Relaxed structures from a DFT study of these cases:
- an N dangling bond (backed by two Si) with added F near the interface of Si4O5N2 on Si(001)
- an N dangling bond (backed by two Si) near the interface of Si4O5N2 on Si(001)

They can include metastable forms and reference structures, such as a clean host or a free molecule. Learned potentials proposed many of the starting structures, and made any amorphous part.

A periodic cell (FH6N22O54Si154, charge -1), relaxed in r2SCAN:
237
Lattice="11.5491 0 0 0 11.5491 0 -0.5436 -0.5228 28.8671" pbc="T T T"
O 10.925 7.441 0.025
O 0.331 11.417 0.327
O 3.268 11.358 0.321
Si 9.31 3.846 0.575
O 5.138 6.036 0.59
Si 4.571 7.553 0.631
Si 4.915 11.265 0.596
Si 10.244 11.523 0.607
Si 2.204 3.555 0.659
Si 5.199 3.293 0.83
Si 9.521 7.502 0.932
Si 2.268 7.604 0.979
Si 1.804 11.382 1.11
O 5.538 8.085 1.836
Si 9.558 1.853 1.923
Si 5.481 5.253 2.029
Si 1.807 5.542 2.006
Si 9.541 9.606 1.961
Si 5.485 1.46 2.13
Si 9.431 5.572 2.179
Si 1.835 1.841 2.253
Si 1.799 9.436 2.348
Si 5.516 9.681 2.266
Si 7.565 1.742 3.298
Si 7.427 5.631 3.376
Si 11.423 5.577 3.423
Si 7.603 9.664 3.379
Si 11.37 1.895 3.465
Si 3.658 5.576 3.498
Si 11.331 9.472 3.508
Si 3.703 1.731 3.633
Si 3.67 9.581 3.718
Si 7.5 3.685 4.729
Si 7.498 7.621 4.691
Si 7.576 -0.064 4.823
Si 11.36 7.516 4.807
Si 11.367 11.458 4.793
Si 3.703 3.701 4.91
Si 11.396 3.741 4.886
Si 3.694 7.53 4.862
Si 3.639 11.451 5.048
Si 9.407 7.542 6.127
Si 9.476 -0.102 6.193
Si 5.647 3.695 6.21
Si 9.416 3.717 6.164
Si 1.738 7.545 6.185
Si 5.639 7.564 6.172
Si 5.653 11.427 6.222
Si 1.671 -0.108 6.26
Si 1.762 3.702 6.251
Si 9.418 5.642 7.539
Si 1.712 9.48 7.539
Si 9.446 9.482 7.508
Si 1.729 1.79 7.614
Si 5.628 1.777 7.582
Si 9.455 1.801 7.566
Si 1.753 5.645 7.586
Si 5.644 5.641 7.552
Si 5.618 9.483 7.55
Si 3.686 1.758 8.919
Si 7.536 1.762 8.937
Si 3.702 5.643 8.924
Si 7.532 5.637 8.947
Si 11.354 5.637 8.924
Si 3.651 9.495 8.873
Si 7.539 9.49 8.907
Si 11.358 9.486 8.903
Si 11.365 1.783 8.956
Si -0.174 -0.16 10.309
Si 3.664 -0.166 10.281
Si 7.526 -0.159 10.315
Si -0.175 3.699 10.292
Si 3.687 3.68 10.261
Si 7.521 3.684 10.269
Si -0.173 7.588 10.274
Si 3.663 7.601 10.262
Si 7.533 7.586 10.281
Si 9.435 3.641 11.614
Si 1.771 3.656 11.633
Si 5.602 3.683 11.628
Si 9.463 7.604 11.63
Si 5.587 7.66 11.613
Si 1.765 -0.175 11.684
Si 5.569 -0.165 11.661
Si 9.456 -0.159 11.68
Si 1.746 7.558 11.657
Si 9.479 5.609 12.839
Si 5.542 5.692 12.847
Si 5.568 1.752 13.014
Si 1.755 5.582 12.962
Si 1.745 1.75 13.056
Si 9.442 1.755 13.053
Si 1.802 9.458 13.082
Si 5.618 9.519 13.114
Si 9.449 9.49 13.076
Si 7.518 5.767 14.047
Si -0.217 5.426 14.245
Si 3.698 5.664 14.305
Si -0.186 1.696 14.438
Si 7.481 1.709 14.384
Si 3.676 1.8 14.429
Si -0.154 9.411 14.404
Si 3.713 9.447 14.527
Si 7.558 9.614 14.52
Si 7.327 3.846 15.282
Si -0.128 7.347 15.525
Si 7.535 7.538 15.599
Si 3.613 3.794 15.737
Si -0.189 -0.245 15.815
Si 3.734 -0.112 15.81
Si -0.269 3.598 15.831
Si 3.74 7.457 15.874
Si 7.624 -0.032 16.066
Si 9.06 3.84 16.75
Si 5.621 4.427 16.798
Si 9.491 7.066 16.788
Si 1.686 6.848 16.916
Si 1.748 0.16 17.022
H 1.73 1.657 17.022
Si 5.786 6.781 16.956
Si 1.703 4.341 17.058
Si 5.575 -0.068 17.309
N 9.278 5.408 17.409
Si 9.682 -0.064 17.5
O 8.294 2.736 17.773
O 1.365 7.808 18.208
O 5.345 10.073 18.185
O 6.033 3.923 18.34
N 5.646 1.31 18.429
N 9.787 7.601 18.424
O 1.991 3.654 18.526
O 6.293 6.947 18.51
O 9.486 10.192 18.458
O 10.225 1.091 18.559
Si 6.894 2.569 18.608
Si 9.704 5.969 18.952
Si 1.835 -0.097 19.356
O 11.141 5.389 19.426
Si 9.409 8.903 19.441
O 3.405 8.623 19.547
Si 4.417 9.895 19.539
N 3.554 -0.147 19.607
Si 1.791 8.332 19.674
Si 4.535 1.275 19.797
N 1.039 1.444 19.947
Si 7.149 7.029 19.895
Si 1.925 2.99 20.015
N 7.813 8.632 20.012
N 1.164 9.946 20.004
Si 10.86 1.282 20.069
O 7.396 2.293 20.11
N 8.488 5.882 20.125
N 3.487 2.486 20.557
O 1.342 7.05 20.651
O 7.55 -0.328 20.77
Si 0.438 5.639 20.803
O 10.396 8.987 20.771
O 5.415 9.663 20.784
O 10.599 -0.055 20.924
O 10.141 2.46 20.927
O 1.334 4.243 20.942
H 6.144 6.803 20.933
Si 7.018 9.716 21.057
Si 7.045 1.149 21.233
Si -0.076 10.16 21.202
N 5.364 1.117 21.344
Si 9.012 5.601 21.744
N 10.748 5.743 22.006
H 2.897 0.509 22.096
Si 3.88 1.59 22.08
O 8.576 4.117 22.229
Si 9.233 2.643 22.292
O 7.984 1.608 22.459
O 8.102 6.685 22.542
O 7.299 9.263 22.59
O 0.749 10.428 22.573
Si 7.251 7.817 23.321
O 5.665 7.415 23.384
O 3.962 2.048 23.642
O 10.134 2.44 23.602
Si 11.001 6.103 23.694
H 1.034 4.413 23.918
O 10.98 7.676 23.875
F 10.044 9.798 23.877
Si 1.052 10.879 24.129
H 7.015 4.452 24.281
N 0.859 5.33 24.311
O 3.228 8.104 24.321
O 2.563 -0.081 24.382
O 9.643 5.536 24.429
O 0.114 0.578 24.547
Si 4.702 7.528 24.684
Si 3.611 1.032 24.916
Si 10.516 1.624 24.949
N 7.884 7.777 24.915
N 7.088 4.98 25.14
Si 10.758 8.861 25.079
N 0.849 9.484 25.065
Si 8.392 6.086 25.299
O 4.963 0.284 25.399
O 4.589 6.045 25.383
Si 2.137 8.486 25.505
O 9.277 0.86 25.645
N 5.398 8.639 25.808
O 11.056 2.746 25.976
Si 1.334 5.516 25.961
Si 7.091 8.853 26.041
O 3.065 1.934 26.146
N 7.303 10.569 26.084
Si 5.724 5.16 26.16
O 1.845 7.03 26.171
O 9.901 9.819 26.196
O 10.884 7.68 26.308
O 2.472 4.444 26.41
Si 8.92 11.039 26.449
O 2.931 9.345 26.63
Si 5.946 -0.071 26.656
N 5.102 3.682 26.799
N 8.843 6.095 26.934
Si 3.412 3.28 27.015
N 0.014 5.209 27.045
Si 4.434 9.111 27.137
O 6.475 1.314 27.317
Si 10.457 6.514 27.295
Si -0.383 3.575 27.352
O 6.278 6.024 27.43
O 7.446 8.361 27.557
Si 6.08 2.769 27.934
Si 7.626 6.776 27.93
N 5.059 10.558 27.861
O 8.993 -0.206 28.062
O 0.718 2.786 28.232
O 4.386 7.911 28.212
O 9.877 3.5 28.296
O 7.42 3.459 28.523
H 1.215 7.318 28.487
N 3.195 2.984 28.738

A periodic cell (FH6N22O54Si154, charge -1), relaxed in r2SCAN:
237
Lattice="11.5491 0 0 0 11.5491 0 -0.5436 -0.5228 28.8671" pbc="T T T"
O 10.963 7.344 0.174
O 0.417 11.386 0.306
O 3.325 11.353 0.317
Si 10.323 11.458 0.505
Si 2.216 3.603 0.648
Si 9.341 3.894 0.582
O 5.178 6.061 0.59
Si 4.607 7.577 0.633
Si 4.97 11.286 0.606
Si 5.226 3.323 0.845
Si 9.512 7.492 0.997
Si 2.306 7.622 0.999
Si 1.869 11.384 1.116
Si 9.586 1.828 1.814
O 5.59 8.111 1.821
Si 5.497 5.28 2.04
Si 1.813 5.566 2.018
Si 9.575 9.617 1.963
Si 5.505 1.483 2.133
Si 1.855 1.863 2.223
Si 9.404 5.566 2.234
Si 5.557 9.7 2.275
Si 1.838 9.451 2.368
Si 7.603 1.749 3.262
Si 11.374 1.885 3.413
Si 7.412 5.639 3.419
Si 11.425 5.593 3.431
Si 7.635 9.682 3.388
Si 3.667 5.591 3.503
Si 11.36 9.482 3.511
Si 3.712 1.749 3.625
Si 3.708 9.59 3.728
Si 7.509 3.676 4.732
Si 7.511 7.64 4.707
Si 11.377 -0.078 4.783
Si 7.596 -0.04 4.817
Si 11.368 7.527 4.816
Si 3.711 3.711 4.91
Si 11.392 3.73 4.858
Si 3.71 7.54 4.872
Si 3.651 -0.08 5.044
Si 9.417 7.554 6.139
Si 5.667 -0.105 6.217
Si 9.488 -0.088 6.193
Si 1.757 3.702 6.234
Si 5.654 3.691 6.213
Si 9.425 3.72 6.162
Si 1.746 7.555 6.187
Si 5.65 7.576 6.184
Si 1.678 -0.098 6.251
Si 9.421 5.646 7.542
Si 1.712 9.492 7.536
Si 9.447 9.496 7.514
Si 1.728 1.796 7.609
Si 5.63 1.782 7.59
Si 9.459 1.81 7.572
Si 1.749 5.646 7.576
Si 5.653 5.644 7.551
Si 5.621 9.499 7.551
Si 3.681 1.759 8.916
Si 7.537 1.77 8.946
Si 3.7 5.645 8.913
Si 11.357 5.643 8.926
Si 3.65 9.505 8.87
Si 7.538 9.501 8.914
Si 11.36 9.496 8.906
Si 11.369 1.79 8.959
Si 7.534 5.641 8.953
Si 3.679 3.684 10.249
Si -0.177 -0.153 10.315
Si 3.655 -0.162 10.282
Si 7.518 -0.15 10.326
Si -0.177 3.705 10.294
Si 7.515 3.69 10.282
Si -0.176 7.596 10.275
Si 3.657 7.605 10.254
Si 7.526 7.592 10.286
Si 9.435 3.645 11.619
Si 1.772 3.661 11.63
Si 5.58 3.684 11.627
Si 9.459 7.611 11.633
Si 5.573 7.664 11.616
Si 1.761 -0.172 11.69
Si 5.553 -0.16 11.667
Si 9.452 -0.152 11.687
Si 1.744 7.564 11.658
Si 9.474 5.614 12.843
Si 5.508 5.692 12.845
Si 5.537 1.759 13.02
Si 1.75 5.585 12.961
Si 1.743 1.758 13.053
Si 9.438 1.76 13.061
Si 1.793 9.46 13.091
Si 5.598 9.525 13.122
Si 9.441 9.496 13.082
Si 7.492 5.759 14.022
Si -0.216 5.425 14.247
Si 3.673 5.677 14.326
Si -0.178 1.695 14.438
Si 7.458 1.718 14.369
Si -0.164 9.414 14.413
Si 3.651 1.804 14.456
Si 7.542 9.625 14.519
Si 3.696 9.46 14.55
Si 7.308 3.849 15.276
Si -0.146 7.345 15.529
Si 7.487 7.527 15.561
Si -0.174 -0.238 15.818
Si -0.274 3.593 15.833
Si 3.584 3.806 15.759
Si 3.691 -0.104 15.85
Si 3.697 7.471 15.905
Si 7.596 -0.005 16.051
Si 9.047 3.811 16.739
Si 9.434 7.02 16.723
Si 5.606 4.435 16.797
Si 5.758 6.789 16.954
Si 1.638 6.885 16.98
Si 1.721 0.117 17.12
H 1.708 1.616 17.115
Si 1.674 4.361 17.092
Si 5.551 -0.051 17.324
Si 9.662 -0.026 17.449
N 9.274 5.373 17.398
O 8.267 2.71 17.752
O 5.321 10.097 18.205
O 6.03 3.937 18.335
N 9.687 7.6 18.324
O 1.306 7.844 18.271
O 9.38 10.208 18.338
N 5.624 1.325 18.448
O 10.231 1.094 18.531
O 6.287 6.951 18.5
Si 6.877 2.575 18.61
O 1.943 3.664 18.558
Si 9.689 6.001 18.924
Si 9.389 8.925 19.332
Si 1.802 -0.13 19.498
O 11.127 5.467 19.452
O 3.373 8.653 19.547
Si 4.395 9.914 19.562
N 3.541 -0.124 19.658
Si 1.748 8.389 19.743
Si 4.514 1.298 19.822
Si 7.151 7.069 19.878
N 1.021 1.447 19.993
Si 1.889 2.995 20.048
N 7.801 8.67 19.979
Si 10.843 1.258 20.059
O 7.396 2.324 20.11
N 8.492 5.922 20.121
N 1.156 9.956 20.191
O 10.478 8.939 20.505
N 3.467 2.519 20.582
O 1.377 7.06 20.704
O 7.532 -0.296 20.778
Si 0.443 5.69 20.82
O 5.409 9.676 20.798
O 10.528 -0.061 20.896
O 10.136 2.477 20.885
H 6.159 6.841 20.93
O 1.293 4.263 20.972
Si 7.019 9.74 21.04
Si 7.047 1.186 21.238
N 5.368 1.175 21.364
Si -0.233 10.147 21.42
Si 9.028 5.64 21.728
N 10.758 5.851 22.044
Si 3.894 1.652 22.107
H 2.925 0.565 22.173
O 8.633 4.147 22.215
Si 9.263 2.661 22.258
O 8.001 1.647 22.459
O 8.127 6.695 22.564
O 7.31 9.278 22.58
O 0.925 10.773 22.558
F 10.371 9.733 22.706
Si 7.266 7.834 23.303
O 5.686 7.415 23.369
O 10.199 2.448 23.554
O 4.001 2.144 23.667
Si 10.988 6.102 23.737
H 1.234 4.591 23.788
Si 1.119 11.019 24.131
O 10.883 7.645 24.207
N 0.894 5.39 24.306
O 3.289 8.129 24.294
H 7.125 4.397 24.385
O 2.621 0.01 24.488
O 9.651 5.489 24.452
O 0.143 0.633 24.718
Si 4.754 7.543 24.68
Si 3.665 1.142 24.948
N 7.873 7.785 24.91
Si 10.533 1.713 24.952
N 0.925 9.543 25.018
N 7.149 4.992 25.202
Si 8.432 6.125 25.313
Si 10.974 8.805 25.337
O 5.02 0.401 25.438
O 4.641 6.077 25.408
Si 2.23 8.559 25.466
O 9.83 9.935 25.477
O 9.257 0.962 25.617
N 5.42 8.667 25.805
Si 1.388 5.589 25.947
O 10.992 2.875 25.976
Si 7.104 8.88 26.019
N 7.317 10.602 26.029
O 1.827 7.129 26.128
O 3.093 2.038 26.168
Si 5.78 5.199 26.194
Si 8.949 11.054 26.247
O 2.533 4.554 26.443
O 2.983 9.406 26.616
Si 5.994 -0.023 26.67
N 5.148 3.73 26.833
O 10.971 8.034 26.779
N 8.938 6.243 26.933
Si 3.452 3.363 27.047
N 0.048 5.331 27.01
Si 4.477 9.146 27.142
Si -0.37 3.695 27.345
O 6.553 1.336 27.369
O 6.35 6.088 27.441
Si 10.527 6.611 27.424
O 7.49 8.442 27.547
O 9.241 -0.481 27.852
Si 7.686 6.861 27.938
N 5.119 10.584 27.866
Si 6.123 2.799 27.957
O 0.758 2.897 28.183
O 4.397 7.938 28.205
O 9.936 3.671 28.351
O 7.471 3.507 28.503
H 1.26 7.34 28.504
N 3.223 3.04 28.756

A periodic cell (FH6N22O54Si154, charge -1), relaxed in r2SCAN:
237
Lattice="11.5491 0 0 0 11.5491 0 -0.5436 -0.5228 28.8671" pbc="T T T"
O 10.942 7.177 0.296
O 3.321 11.34 0.319
O 0.385 11.377 0.301
Si 2.26 3.554 0.638
Si 9.36 3.856 0.606
O 5.204 6.015 0.596
Si 4.63 7.528 0.642
Si 4.965 11.253 0.623
Si 10.294 11.462 0.566
Si 5.283 3.271 0.854
Si 9.46 7.447 1.027
Si 2.331 7.576 1.042
Si 1.853 11.358 1.107
O 5.606 8.077 1.826
Si 9.589 1.815 1.875
Si 1.823 5.513 2.023
Si 9.558 9.587 1.974
Si 5.501 5.234 2.054
Si 5.521 1.44 2.153
Si 1.855 1.832 2.221
Si 9.358 5.524 2.263
Si 5.547 9.665 2.286
Si 1.831 9.426 2.367
Si 7.601 1.722 3.297
Si 11.389 1.872 3.438
Si 11.415 5.566 3.42
Si 7.623 9.657 3.401
Si 3.666 5.551 3.511
Si 7.387 5.601 3.458
Si 11.354 9.455 3.513
Si 3.713 1.724 3.625
Si 3.696 9.564 3.733
Si 7.499 7.616 4.72
Si 7.592 -0.07 4.837
Si 7.492 3.644 4.763
Si 11.366 7.499 4.812
Si 11.379 11.447 4.787
Si 3.707 3.679 4.921
Si 11.39 3.719 4.87
Si 3.702 7.511 4.872
Si 3.649 11.445 5.046
Si 9.414 7.531 6.136
Si 9.49 -0.111 6.195
Si 1.754 3.686 6.245
Si 5.638 3.664 6.235
Si 9.421 3.699 6.168
Si 1.741 7.532 6.189
Si 5.637 7.556 6.192
Si 5.657 11.423 6.226
Si 1.678 11.432 6.257
Si 9.416 5.628 7.54
Si 1.708 9.472 7.538
Si 9.446 9.475 7.509
Si 1.721 1.779 7.616
Si 5.616 1.757 7.605
Si 9.454 1.788 7.568
Si 1.745 5.629 7.585
Si 5.64 5.625 7.559
Si 5.609 9.48 7.557
Si 3.67 1.747 8.933
Si 7.534 1.752 8.938
Si 3.692 5.631 8.926
Si 7.528 5.627 8.947
Si 11.347 5.629 8.925
Si 3.642 9.492 8.878
Si 7.536 9.487 8.904
Si 11.352 9.482 8.903
Si 11.356 1.774 8.956
Si -0.191 -0.165 10.309
Si 3.645 -0.176 10.294
Si 7.518 -0.164 10.315
Si -0.194 3.69 10.289
Si 3.672 3.673 10.27
Si 7.511 3.673 10.266
Si -0.19 7.584 10.269
Si 3.647 7.593 10.26
Si 7.522 7.581 10.272
Si 1.744 3.65 11.629
Si 9.417 3.637 11.613
Si 5.594 3.678 11.627
Si 9.446 7.602 11.626
Si 5.577 7.657 11.602
Si 1.737 -0.177 11.687
Si 5.562 -0.166 11.658
Si 9.441 -0.161 11.685
Si 1.724 7.554 11.65
Si 9.448 5.607 12.834
Si 5.532 5.692 12.836
Si 1.71 5.577 12.948
Si 5.551 1.749 13.015
Si 1.72 1.748 13.056
Si 9.426 1.756 13.056
Si 1.762 9.456 13.075
Si 5.611 9.517 13.103
Si 9.424 9.486 13.076
Si 7.498 5.781 14.057
Si -0.259 5.42 14.244
Si 3.663 5.654 14.251
Si -0.207 1.706 14.449
Si 7.465 1.719 14.386
Si 3.652 1.819 14.422
Si -0.192 9.388 14.411
Si 3.689 9.469 14.483
Si 7.54 9.597 14.531
Si 7.301 3.856 15.282
Si -0.213 7.327 15.54
Si 7.521 7.53 15.641
Si 3.56 3.819 15.717
Si -0.223 -0.255 15.803
Si 3.709 -0.102 15.79
Si 11.243 3.611 15.847
Si 3.675 7.47 15.769
Si 7.603 -0.032 16.06
Si 9.018 3.851 16.772
Si 5.573 4.455 16.766
Si 5.666 6.826 16.883
Si 1.652 6.897 16.86
Si 9.45 7.007 16.894
Si 1.717 0.14 17
H 1.688 1.636 17.007
Si 1.651 4.406 17.059
Si 5.55 -0.04 17.291
Si 9.655 -0.093 17.497
N 9.2 5.377 17.479
O 8.243 2.714 17.758
O 1.392 8.033 18.036
O 5.321 10.113 18.176
O 5.968 3.94 18.306
N 5.615 1.331 18.422
O 2.089 3.598 18.438
O 5.95 7.154 18.459
N 9.78 7.547 18.51
O 9.494 10.155 18.451
O 10.181 1.067 18.564
Si 6.847 2.605 18.596
O -0.057 5.423 18.715
Si 9.724 5.891 19.09
Si 1.801 -0.08 19.337
Si 9.358 8.871 19.447
O 3.379 8.669 19.534
Si 4.391 9.93 19.52
N 3.517 -0.117 19.598
Si 1.765 8.384 19.564
Si 4.506 1.296 19.78
Si 6.916 7.089 19.773
N 1.013 1.461 19.906
Si 1.913 2.995 19.938
N 8.041 5.815 19.883
N 7.73 8.65 19.946
N 1.135 9.975 20.045
Si 10.838 1.3 20.05
O 7.344 2.338 20.107
Si 0.417 5.619 20.266
O 1.329 7.033 20.404
N 3.455 2.502 20.554
O 7.536 -0.299 20.765
O 1.255 4.269 20.774
N 10.327 5.687 20.755
O 10.304 9.04 20.818
O 5.376 9.728 20.785
O 10.112 2.48 20.898
H 5.956 7.009 20.885
O 10.612 -0.002 20.974
Si 6.986 9.741 21.009
Si 7.017 1.179 21.216
Si -0.127 10.172 21.206
N 5.336 1.132 21.335
Si 8.759 5.578 21.407
H 2.862 0.531 22.104
Si 3.855 1.609 22.057
Si 9.205 2.69 22.248
O 8.554 4.163 22.194
O 7.965 1.643 22.443
O 8.135 6.691 22.448
O 7.302 9.27 22.546
F -0.002 6.7 22.602
O 0.532 10.339 22.716
Si 7.256 7.796 23.222
O 5.662 7.413 23.344
O 3.963 2.063 23.627
O 10.107 2.487 23.577
H 1.672 5.358 23.801
Si -0.413 6.268 24.055
Si 0.989 10.929 24.186
O 9.731 5.515 24.329
O 2.488 0.005 24.397
H 7.228 4.392 24.352
O 3.261 8.077 24.372
N 0.968 5.391 24.528
O 0.016 0.592 24.633
Si 4.767 7.513 24.683
O 10.765 7.688 24.705
N 7.878 7.771 24.833
Si 3.584 1.099 24.914
Si 10.467 1.736 24.953
N 7.244 4.978 25.177
Si 8.512 6.144 25.249
N 0.933 9.556 25.228
O 4.7 6.027 25.378
O 4.895 0.306 25.455
Si 2.27 8.56 25.588
O 9.209 0.995 25.665
Si 11.012 8.88 25.743
O 9.856 9.988 25.698
N 5.442 8.633 25.802
O 10.98 2.863 25.995
Si 7.129 8.866 25.959
N 7.293 10.6 26
O 3.068 2.067 26.112
Si 1.478 5.608 26.138
Si 5.854 5.158 26.163
Si 8.883 -0.434 26.346
O 1.896 7.162 26.328
O 2.637 4.608 26.619
Si 5.945 -0.061 26.652
O 3.063 9.446 26.663
N 5.205 3.695 26.817
N 9.027 6.291 26.881
Si 3.511 3.326 27.065
N 0.076 5.327 27.084
O -0.496 8.131 27.181
Si 4.545 9.102 27.176
O 6.527 1.302 27.308
Si -0.344 3.669 27.37
O 6.419 6.053 27.409
O 7.535 8.433 27.485
Si 10.568 6.603 27.55
Si 6.165 2.761 27.944
Si 7.74 6.858 27.89
N 5.164 10.54 27.903
O 9.12 -0.389 27.952
O 0.823 2.872 28.149
O 4.436 7.867 28.198
O 10.001 3.64 28.422
O 7.542 3.435 28.45
H 1.258 7.287 28.563
N 3.279 2.95 28.76

A periodic cell (FH6N22O54Si154, charge -1), relaxed in r2SCAN:
237
Lattice="11.5491 0 0 0 11.5491 0 -0.5436 -0.5228 28.8671" pbc="T T T"
O 10.932 7.336 0.204
O 3.3 11.335 0.315
O 0.389 11.368 0.306
Si 10.295 11.436 0.506
Si 2.203 3.591 0.628
Si 9.314 3.892 0.606
O 5.156 6.051 0.587
Si 4.581 7.565 0.628
Si 4.946 11.274 0.604
Si 5.22 3.32 0.833
Si 9.472 7.479 1.009
Si 2.282 7.609 1.005
Si 1.844 11.368 1.113
Si 9.563 1.813 1.813
O 5.577 8.105 1.803
Si 5.471 5.272 2.039
Si 1.785 5.547 2.01
Si 9.545 9.603 1.971
Si 5.486 1.477 2.122
Si 1.834 1.852 2.208
Si 9.354 5.558 2.256
Si 5.535 9.688 2.272
Si 1.814 9.438 2.37
Si 7.581 1.736 3.259
Si 11.356 1.871 3.406
Si 7.372 5.633 3.438
Si 11.397 5.576 3.425
Si 7.607 9.671 3.394
Si 3.638 5.575 3.498
Si 11.337 9.466 3.512
Si 3.692 1.737 3.613
Si 3.688 9.574 3.726
Si 7.486 3.661 4.734
Si 7.485 7.632 4.717
Si 7.576 -0.049 4.82
Si 11.349 7.51 4.813
Si 11.361 11.458 4.78
Si 3.692 3.695 4.905
Si 11.373 3.714 4.853
Si 3.69 7.524 4.869
Si 3.635 -0.092 5.036
Si 9.4 7.538 6.138
Si 1.664 -0.113 6.248
Si 9.473 -0.103 6.19
Si 1.74 3.685 6.23
Si 5.633 3.673 6.213
Si 9.408 3.703 6.159
Si 1.728 7.538 6.185
Si 5.626 7.563 6.189
Si 5.647 11.431 6.217
Si 9.409 5.629 7.539
Si 1.7 9.476 7.533
Si 9.435 9.481 7.511
Si 1.716 1.78 7.607
Si 5.614 1.766 7.592
Si 9.446 1.794 7.569
Si 1.736 5.628 7.573
Si 5.638 5.626 7.55
Si 5.604 9.486 7.552
Si 3.668 1.744 8.919
Si 7.526 1.752 8.942
Si 3.687 5.627 8.912
Si 7.523 5.622 8.948
Si 11.346 5.625 8.922
Si 3.637 9.49 8.872
Si 7.526 9.484 8.91
Si 11.349 9.479 8.903
Si 11.357 1.772 8.956
Si -0.184 -0.171 10.312
Si 3.646 -0.178 10.284
Si 7.511 -0.169 10.322
Si -0.184 3.687 10.292
Si 3.672 3.668 10.253
Si 7.509 3.672 10.276
Si -0.184 7.577 10.271
Si 3.649 7.586 10.253
Si 7.519 7.572 10.28
Si 1.763 3.641 11.632
Si 9.427 3.628 11.615
Si 5.58 3.667 11.624
Si 5.569 7.642 11.611
Si 9.451 7.59 11.627
Si 1.752 -0.191 11.69
Si 5.55 -0.178 11.664
Si 9.445 -0.173 11.683
Si 1.737 7.542 11.655
Si 9.468 5.596 12.841
Si 5.516 5.672 12.846
Si 5.54 1.741 13.015
Si 1.744 5.565 12.961
Si 1.738 1.736 13.057
Si 9.435 1.742 13.054
Si 1.79 9.439 13.086
Si 5.6 9.502 13.114
Si 9.437 9.473 13.077
Si 7.496 5.747 14.036
Si -0.224 5.407 14.246
Si 3.676 5.643 14.316
Si -0.187 1.676 14.438
Si 7.461 1.7 14.366
Si 3.656 1.779 14.449
Si -0.167 9.391 14.406
Si 3.7 9.431 14.537
Si 7.541 9.601 14.516
Si 7.316 3.829 15.278
Si -0.146 7.326 15.529
Si 7.502 7.515 15.583
Si -0.183 -0.263 15.811
Si 3.711 -0.135 15.836
Si -0.275 3.577 15.832
Si 3.588 3.776 15.758
Si 3.71 7.438 15.883
Si 7.607 -0.027 16.041
Si 9.053 3.804 16.747
Si 5.611 4.403 16.795
Si 9.453 7.02 16.757
Si 5.76 6.756 16.951
Si 1.656 6.855 16.951
Si 1.732 0.096 17.075
H 1.719 1.595 17.083
Si 1.677 4.33 17.092
Si 5.573 -0.079 17.316
N 9.269 5.367 17.408
Si 9.662 -0.067 17.457
O 8.285 2.697 17.761
O 1.352 7.851 18.221
O 5.372 10.065 18.199
O 6.037 3.908 18.334
O 9.364 10.154 18.322
N 5.644 1.298 18.438
N 9.726 7.58 18.371
O 6.266 6.895 18.506
O 10.225 1.034 18.552
Si 6.892 2.551 18.611
O 1.933 3.626 18.556
Si 9.684 5.97 18.944
Si 1.833 -0.166 19.43
Si 9.359 8.908 19.366
O 11.105 5.39 19.467
O 3.454 8.58 19.517
Si 4.433 9.877 19.545
N 3.566 -0.168 19.615
Si 1.835 8.303 19.707
Si 4.527 1.261 19.804
Si 7.128 7.024 19.883
N 1.034 1.376 19.969
Si 1.878 2.935 20.038
N 7.757 8.633 19.959
Si 10.86 1.132 20.084
O 7.404 2.294 20.114
N 8.479 5.891 20.133
N 1.25 9.894 20.138
N 3.462 2.464 20.566
O 1.464 6.926 20.586
O 10.329 8.965 20.638
O 7.55 -0.327 20.786
O 10.606 -0.236 20.847
Si 0.454 5.631 20.811
O 5.41 9.67 20.817
O 10.152 2.337 20.927
H 6.139 6.797 20.939
O 1.269 4.183 20.98
Si 7.021 9.711 21.039
Si 7.052 1.155 21.24
N 5.372 1.137 21.35
Si -0.025 9.98 21.364
Si 9.037 5.606 21.734
N 10.771 5.857 22.044
H 2.939 0.487 22.15
Si 3.888 1.596 22.085
O 8.686 4.096 22.2
Si 9.279 2.596 22.28
F 0.425 8.676 22.256
O 7.988 1.615 22.476
O 8.104 6.64 22.575
O 7.35 9.239 22.572
O 0.562 10.969 22.685
Si 7.249 7.796 23.3
O 5.658 7.423 23.354
O 3.977 2.107 23.638
O 10.199 2.383 23.587
Si 10.97 6.135 23.741
H 1.264 4.684 23.772
Si 1.014 11.072 24.214
N 0.878 5.438 24.325
O 10.763 7.654 24.284
O 3.258 8.123 24.292
H 7.14 4.354 24.407
O 9.641 5.468 24.439
O 2.553 0.021 24.466
Si 4.725 7.537 24.668
Si 3.621 1.132 24.933
N 7.839 7.76 24.911
O 0.131 0.672 24.965
Si 10.477 1.73 25.034
N 0.882 9.554 25.043
N 7.147 4.974 25.205
Si 8.43 6.108 25.311
O 4.961 0.37 25.435
O 4.632 6.063 25.386
Si 10.943 8.811 25.395
O 9.796 9.953 25.442
Si 2.204 8.577 25.459
O 9.18 0.968 25.645
N 5.389 8.651 25.803
O 10.837 2.945 26.029
Si 1.375 5.616 25.965
Si 7.071 8.86 26.014
N 7.276 10.584 26.019
O 3.066 2.056 26.139
Si 5.769 5.19 26.181
O 1.802 7.16 26.151
Si 8.902 11.046 26.25
O 2.522 4.576 26.448
O 2.966 9.433 26.596
Si 5.951 -0.041 26.66
N 5.135 3.723 26.821
N 8.932 6.245 26.934
O 10.94 8.078 26.851
Si 3.435 3.368 27.033
N 0.041 5.362 27.034
Si 4.446 9.137 27.137
O 6.511 1.319 27.349
Si -0.399 3.736 27.385
O 6.333 6.079 27.432
Si 10.509 6.629 27.454
O 7.465 8.432 27.542
Si 6.116 2.791 27.939
Si 7.667 6.853 27.933
N 5.096 10.566 27.867
O 9.21 11.026 27.85
O 0.757 2.901 28.148
O 4.347 7.922 28.191
O 7.494 3.469 28.451
O 9.975 3.745 28.472
H 1.237 7.338 28.512
N 3.215 3.028 28.743
